Relaxed structures from a DFT study of these cases:
- pentakis(dimethylamido)tantalum adsorbed on bare TiN(100)
- the reaction Ta(NMe2)5 → C10H29N5Ta* + H* (by C-H scission, with the H going to the surface's N; Ta(NMe2)5 = pentakis(dimethylamido)tantalum) on bare TiN(100)
- the reaction Ta(NMe2)5 → Ta(NMe2)4* + NMe2* (Ta(NMe2)5 = pentakis(dimethylamido)tantalum) on bare TiN(100)

They can include metastable forms and reference structures, such as a clean host or a free molecule. Learned potentials proposed many of the starting structures, and made any amorphous part.

A slab (C10H30N57TaTi52), relaxed in r2SCAN+rVV10 with the first 52 atoms held:
150
Lattice="10.77 0 0 0 10.77 0 0 0 27.5" pbc="T T F"
N 0 0 6
Ti 2.071 0.414 6
N 4.142 0.828 6
Ti 6.214 1.243 6
N 8.285 1.657 6
Ti 10.356 2.071 6
N 1.657 2.485 6
Ti 3.728 2.9 6
N 5.799 3.314 6
Ti 7.87 3.728 6
N 9.942 4.142 6
Ti 1.243 4.557 6
N 3.314 4.971 6
Ti 5.385 5.385 6
N 7.456 5.799 6
Ti 9.527 6.214 6
N 0.828 6.628 6
Ti 2.9 7.042 6
N 4.971 7.456 6
Ti 7.042 7.87 6
N 9.113 8.285 6
Ti 0.414 8.699 6
N 2.485 9.113 6
Ti 4.557 9.527 6
N 6.628 9.942 6
Ti 8.699 10.356 6
Ti 0 0 8.112
N 2.071 0.414 8.112
Ti 4.142 0.828 8.112
N 6.214 1.243 8.112
Ti 8.285 1.657 8.112
N 10.356 2.071 8.112
Ti 1.657 2.485 8.112
N 3.728 2.9 8.112
Ti 5.799 3.314 8.112
N 7.87 3.728 8.112
Ti 9.942 4.142 8.112
N 1.243 4.557 8.112
Ti 3.314 4.971 8.112
N 5.385 5.385 8.112
Ti 7.456 5.799 8.112
N 9.527 6.214 8.112
Ti 0.828 6.628 8.112
N 2.9 7.042 8.112
Ti 4.971 7.456 8.112
N 7.042 7.87 8.112
Ti 9.113 8.285 8.112
N 0.414 8.699 8.112
Ti 2.485 9.113 8.112
N 4.557 9.527 8.112
Ti 6.628 9.942 8.112
N 8.699 10.356 8.112
Ti 2.046 0.407 10.232
N 4.143 0.829 10.238
Ti 6.239 1.216 10.23
Ti 10.352 2.027 10.225
N 1.656 2.48 10.234
Ti 3.731 2.897 10.222
N 5.8 3.311 10.231
Ti 7.869 3.723 10.208
N 9.944 4.14 10.223
Ti 1.249 4.55 10.217
N 3.315 4.973 10.234
Ti 5.384 5.398 10.224
N 7.453 5.808 10.218
Ti 9.522 6.244 10.208
N 0.827 6.635 10.232
Ti 2.892 7.05 10.222
N 4.973 7.464 10.234
Ti 7.057 7.911 10.23
Ti 0.377 8.726 10.237
N 2.483 9.115 10.238
Ti 4.582 9.537 10.234
N 8.29 1.64 10.261
N 9.108 8.293 10.267
N 6.637 9.945 10.275
N 10.76 10.764 10.279
Ti 8.701 10.337 10.471
Ti 4.148 0.841 12.228
Ti 1.663 2.496 12.229
Ti 5.781 3.33 12.215
Ti 9.961 4.157 12.189
Ti 3.315 4.973 12.23
Ti 7.444 5.783 12.206
Ti 0.849 6.617 12.22
Ti 4.952 7.449 12.223
Ti 2.487 9.113 12.225
N 2.091 0.425 12.345
Ti 8.27 1.715 12.28
N 10.361 2.094 12.347
N 7.87 3.749 12.328
N 9.544 6.18 12.291
N 7.018 7.86 12.327
N 6.203 1.268 12.361
N 3.729 2.905 12.39
N 1.245 4.558 12.387
N 5.381 5.388 12.393
N 2.9 7.043 12.393
Ti 9.116 8.223 12.418
N 0.431 8.678 12.37
N 4.533 9.53 12.356
Ti 6.61 9.931 12.439
Ti 0.02 0.003 12.451
N 8.697 10.353 12.632
H 8.878 2.537 14.174
H 7.18 6.647 14.3
H 8.689 5.727 14.522
N 8.958 7.814 14.562
H 1.5 9.098 14.551
N 0.222 0.045 14.661
H 4.621 0.162 14.694
H 1.488 1.745 14.677
H 10.677 6.578 14.672
N 6.468 9.904 14.707
H 6.041 1.217 14.833
C 8.136 6.628 14.826
H 4.7 8.744 14.779
Ta 8.727 10.131 14.832
H 10.54 2.117 14.879
H 7.255 2.848 14.852
H 6.192 7.809 14.938
H 2.313 10.619 14.905
C 5.632 0.262 15.135
C 0.536 1.4 15.129
C 8.271 2.484 15.08
C 1.401 10.041 15.094
C 10.229 7.449 15.192
H 0.164 8.26 15.179
C 5.719 8.743 15.198
N 8.292 1.179 15.675
H 8.72 3.241 15.749
H 7.909 6.494 15.89
H 5.483 0.253 16.222
H 0.707 1.436 16.213
H 10.088 7.145 16.237
H 1.377 9.81 16.166
H 5.607 8.777 16.291
N 9.059 9.572 16.784
H 7.569 8.092 16.87
C 7.761 1.353 17.025
H 6.846 1.959 17.002
H 10.471 0.28 17.268
H 7.529 0.403 17.496
C 8.298 8.581 17.506
H 8.483 1.896 17.651
C 9.982 10.187 17.709
H 8.936 7.809 17.969
H 10.758 9.473 18.032
H 7.741 9.05 18.337
H 9.472 10.522 18.626

A slab (C10H30N57TaTi52), relaxed in r2SCAN+rVV10 with the first 52 atoms held:
150
Lattice="10.77 0 0 0 10.77 0 0 0 27.5" pbc="T T F"
N 0 0 6
Ti 2.071 0.414 6
N 4.142 0.828 6
Ti 6.214 1.243 6
N 8.285 1.657 6
Ti 10.356 2.071 6
N 1.657 2.485 6
Ti 3.728 2.9 6
N 5.799 3.314 6
Ti 7.87 3.728 6
N 9.942 4.142 6
Ti 1.243 4.557 6
N 3.314 4.971 6
Ti 5.385 5.385 6
N 7.456 5.799 6
Ti 9.527 6.214 6
N 0.828 6.628 6
Ti 2.9 7.042 6
N 4.971 7.456 6
Ti 7.042 7.87 6
N 9.113 8.285 6
Ti 0.414 8.699 6
N 2.485 9.113 6
Ti 4.557 9.527 6
N 6.628 9.942 6
Ti 8.699 10.356 6
Ti 0 0 8.112
N 2.071 0.414 8.112
Ti 4.142 0.828 8.112
N 6.214 1.243 8.112
Ti 8.285 1.657 8.112
N 10.356 2.071 8.112
Ti 1.657 2.485 8.112
N 3.728 2.9 8.112
Ti 5.799 3.314 8.112
N 7.87 3.728 8.112
Ti 9.942 4.142 8.112
N 1.243 4.557 8.112
Ti 3.314 4.971 8.112
N 5.385 5.385 8.112
Ti 7.456 5.799 8.112
N 9.527 6.214 8.112
Ti 0.828 6.628 8.112
N 2.9 7.042 8.112
Ti 4.971 7.456 8.112
N 7.042 7.87 8.112
Ti 9.113 8.285 8.112
N 0.414 8.699 8.112
Ti 2.485 9.113 8.112
N 4.557 9.527 8.112
Ti 6.628 9.942 8.112
N 8.699 10.356 8.112
N 0 0 10.243
Ti 2.07 0.421 10.231
N 4.142 0.827 10.241
Ti 6.212 1.246 10.229
N 8.285 1.657 10.243
Ti 10.361 2.073 10.231
N 1.657 2.487 10.236
Ti 3.727 2.9 10.233
N 5.798 3.314 10.239
Ti 7.866 3.726 10.23
N 9.94 4.143 10.241
Ti 1.243 4.556 10.233
N 3.314 4.971 10.241
Ti 5.385 5.386 10.233
N 7.457 5.799 10.241
Ti 9.532 6.215 10.23
N 0.83 6.627 10.239
Ti 2.901 7.041 10.233
N 4.97 7.454 10.236
Ti 7.037 7.868 10.231
N 9.112 8.285 10.243
Ti 0.416 8.696 10.229
N 2.485 9.115 10.241
Ti 4.558 9.521 10.231
N 6.628 9.942 10.243
Ti 8.699 10.356 10.228
Ti 10.769 0 12.238
Ti 4.145 0.826 12.233
Ti 8.285 1.656 12.238
Ti 9.939 4.141 12.233
Ti 3.314 4.971 12.233
Ti 7.459 5.801 12.233
Ti 9.113 8.286 12.238
Ti 2.482 9.116 12.233
Ti 6.629 9.941 12.238
Ti 1.659 2.485 12.253
Ti 5.799 3.313 12.251
Ti 0.829 6.629 12.251
Ti 4.968 7.456 12.253
N 2.072 0.41 12.387
N 6.214 1.241 12.396
N 10.354 2.071 12.397
N 3.729 2.9 12.381
N 7.874 3.729 12.39
N 1.242 4.56 12.379
N 5.385 5.382 12.379
N 9.523 6.213 12.39
N 2.899 7.042 12.381
N 7.044 7.871 12.397
N 0.413 8.701 12.396
N 4.555 9.532 12.387
N 8.699 10.356 12.393
H 2.05 1.985 14.514
H 4.576 7.96 14.516
H 6.309 3.65 14.599
H 0.318 6.292 14.6
H 1.237 3.58 14.701
H 5.389 6.365 14.701
H 4.742 2.803 14.833
H 1.886 7.138 14.833
C 1.63 2.716 15.238
C 4.996 7.228 15.239
C 5.598 3.239 15.345
C 1.029 6.703 15.346
H 0.791 2.189 15.719
H 5.836 7.755 15.72
H 6.152 2.438 15.859
H 0.476 7.506 15.858
H 10.391 4.603 16.028
H 7.006 5.341 16.026
H 3.603 1.219 16.11
H 3.02 8.722 16.113
N 2.638 3.111 16.189
N 3.989 6.832 16.19
N 5.179 4.278 16.258
N 1.448 5.665 16.26
Ta 3.313 4.971 16.708
C 3.176 1.929 16.838
C 6.353 4.934 16.814
C 0.273 5.01 16.816
C 3.45 8.013 16.84
H 2.385 1.392 17.382
H 6.957 4.215 17.388
H 10.439 5.729 17.388
H 4.242 8.551 17.382
H 3.962 2.189 17.548
H 0.557 4.193 17.48
H 6.069 5.752 17.477
H 2.666 7.753 17.552
N 3.313 4.971 18.691
H 5.027 3.768 18.899
H 1.599 6.173 18.902
C 4.286 4.277 19.515
C 2.342 5.667 19.516
H 3.797 3.529 20.154
H 1.817 4.964 20.179
H 4.814 4.979 20.175
H 2.832 6.416 20.152

A slab (C10H30N57TaTi52), relaxed in r2SCAN+rVV10 with the first 52 atoms held:
150
Lattice="10.77 0 0 0 10.77 0 0 0 27.5" pbc="T T F"
N 0 0 6
Ti 2.071 0.414 6
N 4.142 0.828 6
Ti 6.214 1.243 6
N 8.285 1.657 6
Ti 10.356 2.071 6
N 1.657 2.485 6
Ti 3.728 2.9 6
N 5.799 3.314 6
Ti 7.87 3.728 6
N 9.942 4.142 6
Ti 1.243 4.557 6
N 3.314 4.971 6
Ti 5.385 5.385 6
N 7.456 5.799 6
Ti 9.527 6.214 6
N 0.828 6.628 6
Ti 2.9 7.042 6
N 4.971 7.456 6
Ti 7.042 7.87 6
N 9.113 8.285 6
Ti 0.414 8.699 6
N 2.485 9.113 6
Ti 4.557 9.527 6
N 6.628 9.942 6
Ti 8.699 10.356 6
Ti 0 0 8.112
N 2.071 0.414 8.112
Ti 4.142 0.828 8.112
N 6.214 1.243 8.112
Ti 8.285 1.657 8.112
N 10.356 2.071 8.112
Ti 1.657 2.485 8.112
N 3.728 2.9 8.112
Ti 5.799 3.314 8.112
N 7.87 3.728 8.112
Ti 9.942 4.142 8.112
N 1.243 4.557 8.112
Ti 3.314 4.971 8.112
N 5.385 5.385 8.112
Ti 7.456 5.799 8.112
N 9.527 6.214 8.112
Ti 0.828 6.628 8.112
N 2.9 7.042 8.112
Ti 4.971 7.456 8.112
N 7.042 7.87 8.112
Ti 9.113 8.285 8.112
N 0.414 8.699 8.112
Ti 2.485 9.113 8.112
N 4.557 9.527 8.112
Ti 6.628 9.942 8.112
N 8.699 10.356 8.112
N -0.001 -0.001 10.242
Ti 2.069 0.413 10.226
N 4.144 0.829 10.243
Ti 6.22 1.25 10.239
N 8.284 1.657 10.239
Ti 10.347 2.07 10.233
N 1.657 2.484 10.243
Ti 3.736 2.899 10.229
N 5.8 3.314 10.237
Ti 7.867 3.722 10.24
N 9.94 4.141 10.241
Ti 1.242 4.556 10.224
N 3.314 4.971 10.24
Ti 5.388 5.381 10.228
N 7.457 5.798 10.242
Ti 9.528 6.211 10.228
N 0.828 6.627 10.239
Ti 2.898 7.043 10.226
N 4.971 7.456 10.242
Ti 7.044 7.87 10.225
N 9.113 8.285 10.241
Ti 0.412 8.697 10.23
N 2.485 9.114 10.242
Ti 4.557 9.53 10.225
N 6.628 9.943 10.243
Ti 8.698 10.361 10.234
Ti 4.14 0.827 12.238
Ti 1.66 2.484 12.235
Ti 9.942 4.144 12.241
Ti 3.311 4.973 12.233
Ti 7.462 5.798 12.238
Ti 0.828 6.628 12.237
Ti 4.969 7.457 12.236
Ti 9.113 8.281 12.24
Ti 2.487 9.112 12.238
Ti 6.626 9.942 12.237
Ti 0.004 10.766 12.237
Ti 8.285 1.658 12.259
Ti 5.796 3.316 12.25
N 2.072 0.413 12.394
N 6.21 1.238 12.396
N 10.364 2.073 12.388
N 3.723 2.902 12.39
N 7.871 3.732 12.398
N 1.247 4.556 12.374
N 5.382 5.393 12.371
N 9.528 6.212 12.387
N 2.899 7.041 12.395
N 7.038 7.869 12.379
N 0.415 8.698 12.396
N 4.556 9.526 12.394
N 8.699 10.349 12.391
H 8.986 1.337 14.463
H 5.909 4.681 14.632
H 5.495 2.933 14.657
H 7.908 7.831 14.74
H 10.761 4.197 14.825
H 7.392 2.022 14.923
H 0.449 5.909 14.93
C 8.34 1.65 15.306
C 5.555 3.866 15.262
H 5.793 7.012 15.26
H 9.385 7.011 15.276
H 0.162 1.928 15.48
H 4.509 4.084 15.538
C 0.335 4.974 15.511
C 8.403 7.349 15.596
H 1.347 4.697 15.848
H 8.147 0.722 15.866
N 9.03 2.638 16.112
N 7.591 6.245 16.099
C 6.226 6.735 16.236
C 10.359 2.118 16.402
N 6.4 3.687 16.41
H 8.529 8.125 16.367
N 10.19 5.138 16.609
H 5.808 1.666 16.687
H 5.579 5.993 16.7
Ta 8.278 4.43 16.766
H 10.282 1.156 16.93
H 6.212 7.646 16.853
H 0.157 2.809 17.023
H 0.138 7.088 17.048
C 5.875 2.615 17.241
C 10.713 6.124 17.541
H 4.859 2.856 17.586
H 0.899 5.784 17.967
H 6.507 2.449 18.114
H 10.011 6.298 18.357
N 8.182 4.411 18.729
H 6.568 5.75 18.822
H 9.77 3.061 18.976
C 7.21 5.172 19.487
C 9.049 3.619 19.575
H 6.573 4.508 20.087
H 8.47 2.899 20.17
H 7.705 5.87 20.176
H 9.607 4.257 20.275

A slab (C10H30N57TaTi52), relaxed in r2SCAN+rVV10 with the first 52 atoms held:
150
Lattice="10.77 0 0 0 10.77 0 0 0 27.5" pbc="T T F"
N 0 0 6
Ti 2.071 0.414 6
N 4.142 0.828 6
Ti 6.214 1.243 6
N 8.285 1.657 6
Ti 10.356 2.071 6
N 1.657 2.485 6
Ti 3.728 2.9 6
N 5.799 3.314 6
Ti 7.87 3.728 6
N 9.942 4.142 6
Ti 1.243 4.557 6
N 3.314 4.971 6
Ti 5.385 5.385 6
N 7.456 5.799 6
Ti 9.527 6.214 6
N 0.828 6.628 6
Ti 2.9 7.042 6
N 4.971 7.456 6
Ti 7.042 7.87 6
N 9.113 8.285 6
Ti 0.414 8.699 6
N 2.485 9.113 6
Ti 4.557 9.527 6
N 6.628 9.942 6
Ti 8.699 10.356 6
Ti 0 0 8.112
N 2.071 0.414 8.112
Ti 4.142 0.828 8.112
N 6.214 1.243 8.112
Ti 8.285 1.657 8.112
N 10.356 2.071 8.112
Ti 1.657 2.485 8.112
N 3.728 2.9 8.112
Ti 5.799 3.314 8.112
N 7.87 3.728 8.112
Ti 9.942 4.142 8.112
N 1.243 4.557 8.112
Ti 3.314 4.971 8.112
N 5.385 5.385 8.112
Ti 7.456 5.799 8.112
N 9.527 6.214 8.112
Ti 0.828 6.628 8.112
N 2.9 7.042 8.112
Ti 4.971 7.456 8.112
N 7.042 7.87 8.112
Ti 9.113 8.285 8.112
N 0.414 8.699 8.112
Ti 2.485 9.113 8.112
N 4.557 9.527 8.112
Ti 6.628 9.942 8.112
N 8.699 10.356 8.112
N -0.001 0.002 10.241
Ti 2.062 0.418 10.235
N 4.141 0.828 10.242
Ti 6.219 1.243 10.226
N 8.287 1.658 10.242
N 1.655 2.485 10.242
Ti 3.722 2.899 10.226
N 5.8 3.314 10.242
Ti 7.88 3.724 10.234
N 9.943 4.14 10.24
Ti 1.237 4.548 10.234
N 3.313 4.97 10.24
Ti 5.387 5.385 10.224
N 7.457 5.799 10.24
Ti 9.528 6.207 10.227
N 0.828 6.627 10.242
Ti 2.9 7.04 10.224
N 4.971 7.456 10.239
Ti 7.042 7.872 10.224
N 9.113 8.285 10.242
Ti 0.413 8.705 10.227
N 2.485 9.114 10.239
Ti 4.555 9.527 10.224
N 6.629 9.942 10.24
Ti 8.705 10.364 10.235
Ti 10.356 2.071 10.254
Ti 4.147 0.826 12.234
Ti 5.794 3.317 12.234
Ti 3.317 4.977 12.234
Ti 7.45 5.803 12.233
Ti 0.831 6.631 12.234
Ti 4.971 7.456 12.235
Ti 9.11 8.282 12.234
Ti 2.492 9.109 12.233
Ti 6.625 9.936 12.234
Ti 8.279 1.656 12.252
Ti 1.663 2.487 12.252
Ti 9.94 4.145 12.257
Ti 0.001 10.767 12.258
N 2.08 0.412 12.385
N 6.208 1.243 12.38
N 10.355 2.072 12.417
N 3.734 2.9 12.381
N 7.861 3.731 12.385
N 1.247 4.564 12.388
N 5.383 5.386 12.393
N 9.527 6.22 12.378
N 2.9 7.043 12.393
N 7.041 7.869 12.392
N 0.415 8.692 12.378
N 4.558 9.527 12.393
N 8.694 10.349 12.388
H 9.101 4.625 14.511
H 0.829 10.291 14.506
H 7.665 0.852 14.64
H 2.25 3.307 14.626
H 0.067 4.29 14.818
H 9.864 10.639 14.81
H 1.957 1.573 14.955
H 7.963 2.584 14.969
C 9.907 4.643 15.273
C 0.02 10.279 15.265
C 7.669 1.636 15.422
C 2.255 2.521 15.406
H 10.037 5.708 15.526
H 10.652 9.215 15.517
H 6.62 1.721 15.747
H 3.308 2.436 15.721
H 1.771 4.953 16.236
H 8.157 9.975 16.241
H 7.489 4.367 16.292
H 2.447 10.563 16.272
N 0.386 0.303 16.406
N 9.547 3.845 16.413
N 8.553 1.275 16.502
N 1.379 2.879 16.494
Ta 10.353 2.075 17.006
C 1.754 4.182 17.02
C 8.325 4.344 17.01
C 1.613 10.571 16.993
C 8.178 10.743 17.029
H 1.478 9.537 17.34
H 8.465 5.373 17.372
H 7.171 0.014 17.467
H 2.763 4.142 17.456
H 1.919 0.408 17.847
H 1.058 4.506 17.795
H 8.877 10.415 17.8
H 8.019 3.727 17.856
N 10.362 2.074 18.988
H 8.293 1.763 19.193
H 1.662 2.384 19.176
C 9.178 1.908 19.811
C 0.783 2.234 19.802
H 0.953 1.348 20.43
H 9.013 2.789 20.447
H 9.279 1.037 20.474
H 0.688 3.1 20.472

A slab (C10H30N57TaTi52), relaxed in r2SCAN+rVV10 with the first 52 atoms held:
150
Lattice="10.77 0 0 0 10.77 0 0 0 27.5" pbc="T T F"
N 0 0 6
Ti 2.071 0.414 6
N 4.142 0.828 6
Ti 6.214 1.243 6
N 8.285 1.657 6
Ti 10.356 2.071 6
N 1.657 2.485 6
Ti 3.728 2.9 6
N 5.799 3.314 6
Ti 7.87 3.728 6
N 9.942 4.142 6
Ti 1.243 4.557 6
N 3.314 4.971 6
Ti 5.385 5.385 6
N 7.456 5.799 6
Ti 9.527 6.214 6
N 0.828 6.628 6
Ti 2.9 7.042 6
N 4.971 7.456 6
Ti 7.042 7.87 6
N 9.113 8.285 6
Ti 0.414 8.699 6
N 2.485 9.113 6
Ti 4.557 9.527 6
N 6.628 9.942 6
Ti 8.699 10.356 6
Ti 0 0 8.112
N 2.071 0.414 8.112
Ti 4.142 0.828 8.112
N 6.214 1.243 8.112
Ti 8.285 1.657 8.112
N 10.356 2.071 8.112
Ti 1.657 2.485 8.112
N 3.728 2.9 8.112
Ti 5.799 3.314 8.112
N 7.87 3.728 8.112
Ti 9.942 4.142 8.112
N 1.243 4.557 8.112
Ti 3.314 4.971 8.112
N 5.385 5.385 8.112
Ti 7.456 5.799 8.112
N 9.527 6.214 8.112
Ti 0.828 6.628 8.112
N 2.9 7.042 8.112
Ti 4.971 7.456 8.112
N 7.042 7.87 8.112
Ti 9.113 8.285 8.112
N 0.414 8.699 8.112
Ti 2.485 9.113 8.112
N 4.557 9.527 8.112
Ti 6.628 9.942 8.112
N 8.699 10.356 8.112
N 0.001 0.002 10.234
Ti 2.071 0.427 10.224
N 4.14 0.837 10.218
Ti 6.209 1.274 10.208
N 8.284 1.664 10.232
Ti 10.349 2.079 10.222
N 1.66 2.493 10.234
Ti 3.743 2.94 10.23
Ti 7.834 3.755 10.238
N 9.939 4.144 10.238
Ti 1.269 4.565 10.234
Ti 9.503 6.206 10.232
N 0.829 6.628 10.238
Ti 2.926 7.015 10.23
Ti 7.038 7.826 10.225
N 9.111 8.279 10.234
Ti 0.417 8.696 10.222
N 2.486 9.11 10.231
Ti 4.555 9.521 10.208
N 6.63 9.939 10.223
Ti 8.706 10.349 10.216
N 5.795 3.322 10.267
N 3.324 4.974 10.275
N 7.446 5.793 10.279
N 4.977 7.439 10.26
Ti 5.387 5.367 10.472
Ti 0.002 0.003 12.23
Ti 4.131 0.812 12.206
Ti 8.306 1.646 12.22
Ti 1.639 2.479 12.223
Ti 9.943 4.142 12.225
Ti 0.835 6.64 12.227
Ti 9.119 8.295 12.229
Ti 2.467 9.128 12.215
Ti 6.647 9.956 12.189
N 6.23 1.208 12.291
N 3.705 2.889 12.327
N 9.547 6.224 12.345
Ti 4.956 7.515 12.28
N 7.048 7.892 12.347
N 4.556 9.548 12.328
N 2.068 0.417 12.393
N 10.357 2.072 12.393
Ti 5.802 3.25 12.416
N 7.887 3.706 12.37
N 1.22 4.56 12.355
Ti 3.297 4.961 12.44
N 2.889 7.067 12.362
N 0.415 8.704 12.39
N 8.701 10.357 12.386
Ti 7.477 5.802 12.451
N 5.384 5.381 12.633
H 5.566 8.327 14.17
H 3.874 1.667 14.295
H 5.385 0.754 14.529
H 8.959 4.124 14.55
N 5.647 2.841 14.562
H 7.372 1.614 14.671
N 3.156 4.927 14.708
N 7.681 5.84 14.662
H 1.307 5.95 14.703
H 8.945 7.542 14.681
C 4.827 1.654 14.827
H 1.391 3.76 14.77
Ta 5.414 5.156 14.832
H 2.724 7.009 14.837
H 3.937 8.633 14.839
H 2.886 2.831 14.935
H 9.773 5.648 14.899
H 7.227 7.913 14.878
C 8.862 5.068 15.092
C 2.319 6.053 15.14
C 7.992 7.196 15.13
C 4.954 8.276 15.074
C 6.918 2.48 15.194
H 7.618 3.295 15.187
C 2.408 3.763 15.194
N 4.98 6.973 15.675
H 5.397 9.038 15.74
H 4.594 1.524 15.89
H 6.775 2.171 16.236
H 8.842 4.839 16.165
H 2.174 6.043 16.228
H 8.16 7.233 16.216
H 2.29 3.795 16.286
N 5.745 4.596 16.784
H 4.247 3.125 16.872
C 4.455 7.151 17.026
H 3.539 7.756 17.005
H 7.171 6.063 17.263
C 4.981 3.609 17.507
H 4.227 6.203 17.501
H 5.179 7.697 17.646
C 6.675 5.205 17.707
H 5.616 2.833 17.966
H 7.444 4.485 18.029
H 4.43 4.08 18.34
H 6.169 5.545 18.625

A slab (C10H30N57TaTi52), relaxed in r2SCAN+rVV10 with the first 52 atoms held:
150
Lattice="10.77 0 0 0 10.77 0 0 0 27.5" pbc="T T F"
N 0 0 6
Ti 2.071 0.414 6
N 4.142 0.828 6
Ti 6.214 1.243 6
N 8.285 1.657 6
Ti 10.356 2.071 6
N 1.657 2.485 6
Ti 3.728 2.9 6
N 5.799 3.314 6
Ti 7.87 3.728 6
N 9.942 4.142 6
Ti 1.243 4.557 6
N 3.314 4.971 6
Ti 5.385 5.385 6
N 7.456 5.799 6
Ti 9.527 6.214 6
N 0.828 6.628 6
Ti 2.9 7.042 6
N 4.971 7.456 6
Ti 7.042 7.87 6
N 9.113 8.285 6
Ti 0.414 8.699 6
N 2.485 9.113 6
Ti 4.557 9.527 6
N 6.628 9.942 6
Ti 8.699 10.356 6
Ti 0 0 8.112
N 2.071 0.414 8.112
Ti 4.142 0.828 8.112
N 6.214 1.243 8.112
Ti 8.285 1.657 8.112
N 10.356 2.071 8.112
Ti 1.657 2.485 8.112
N 3.728 2.9 8.112
Ti 5.799 3.314 8.112
N 7.87 3.728 8.112
Ti 9.942 4.142 8.112
N 1.243 4.557 8.112
Ti 3.314 4.971 8.112
N 5.385 5.385 8.112
Ti 7.456 5.799 8.112
N 9.527 6.214 8.112
Ti 0.828 6.628 8.112
N 2.9 7.042 8.112
Ti 4.971 7.456 8.112
N 7.042 7.87 8.112
Ti 9.113 8.285 8.112
N 0.414 8.699 8.112
Ti 2.485 9.113 8.112
N 4.557 9.527 8.112
Ti 6.628 9.942 8.112
N 8.699 10.356 8.112
Ti 2.053 0.408 10.231
N 4.14 0.828 10.236
Ti 6.221 1.234 10.222
N 8.287 1.652 10.244
Ti 10.359 2.046 10.226
N 1.654 2.483 10.23
Ti 3.724 2.901 10.227
N 5.798 3.314 10.24
Ti 7.87 3.73 10.222
N 9.939 4.142 10.234
Ti 1.239 4.555 10.228
N 3.311 4.972 10.239
Ti 5.382 5.391 10.222
N 7.455 5.804 10.239
Ti 9.525 6.24 10.225
N 0.826 6.633 10.232
Ti 2.89 7.042 10.229
N 4.974 7.459 10.241
Ti 7.063 7.886 10.244
Ti 0.39 8.713 10.248
N 2.483 9.112 10.238
Ti 4.568 9.528 10.231
N 6.635 9.943 10.226
N 9.115 8.287 10.27
Ti 8.714 10.337 10.27
N 10.768 10.766 10.264
Ti 4.145 0.836 12.22
Ti 8.28 1.668 12.234
Ti 1.65 2.49 12.228
Ti 5.797 3.318 12.233
Ti 9.936 4.143 12.215
Ti 3.312 4.97 12.235
Ti 7.45 5.794 12.233
Ti 0.834 6.619 12.233
Ti 4.963 7.453 12.231
Ti 2.496 9.112 12.225
Ti 6.632 9.95 12.243
N 10.347 2.08 12.348
N 9.52 6.196 12.334
N 2.084 0.42 12.356
N 6.208 1.256 12.379
N 3.727 2.901 12.393
N 7.868 3.73 12.399
N 1.236 4.553 12.398
N 5.381 5.385 12.393
N 2.903 7.041 12.401
N 7.036 7.858 12.376
Ti 9.132 8.275 12.389
N 0.433 8.697 12.374
N 4.555 9.53 12.394
N 8.693 10.366 12.429
Ti 10.766 10.761 12.371
H 7.116 9.245 14.23
H 6.177 -0.001 14.542
H 1.457 1.784 14.515
H 10.36 6.131 14.549
H 0.67 7.535 14.526
H 2.302 10.449 14.678
N 0.232 0.088 14.792
H 10.51 2.153 14.794
H 8.234 6.197 14.781
N 9.37 7.991 14.813
C 10.544 7.118 14.993
C 6.611 9.859 14.982
C 0.553 1.494 15.079
H 1.319 9.045 15.096
H 7.3 7.624 15.246
C 1.422 10.118 15.248
C 8.274 7.154 15.331
H 5.775 9.254 15.361
H 8.402 1.966 16.008
Ta 9.523 9.909 16.03
N 7.547 10.188 16.041
H 0.795 1.638 16.138
H 10.76 6.942 16.054
H 1.645 10.321 16.31
H 8.442 6.89 16.388
H 6.236 0.892 16.818
C 8.956 2.034 16.948
H 9.685 2.85 16.85
C 6.77 10.757 17.139
N 9.605 0.775 17.274
H 1.293 8.422 17.284
H 6.011 10.033 17.465
N 10.006 8.787 17.604
H 8.25 2.335 17.737
H 7.404 0.234 17.985
C 0.527 8.299 18.046
H 0.473 7.231 18.295
H 8.011 8.808 18.289
H 0.309 1.734 18.449
C 10.325 0.934 18.517
C 9.01 8.555 18.639
H 0.067 0.015 18.794
H 9.006 7.498 18.933
H 0.862 8.822 18.955
H 9.648 1.217 19.34
H 9.224 9.149 19.54
